Relaxed crystal structures

Ta4CoC2 (P-3m1), relaxed in r2SCAN:
{"group": "P-3m1", "cell": {"a": 3.078, "c": 11.603}, "sites": [["Co", "1a", 0, 0, 0], ["Ta", "2d", "1/3", "2/3", 0.1764], ["Ta", "2d", "1/3", "2/3", 0.6061], ["C", "2c", 0, 0, 0.2877]]}

HfTaGaC (P63mc), relaxed in r2SCAN:
{"group": "P6_3mc", "cell": {"a": 3.175, "c": 13.782}, "sites": [["C", "2a", 0, 0, 0], ["Hf", "2b", "1/3", "2/3", 0.0944], ["Ta", "2b", "1/3", "2/3", 0.4128], ["Ga", "2b", "1/3", "2/3", 0.7571]]}
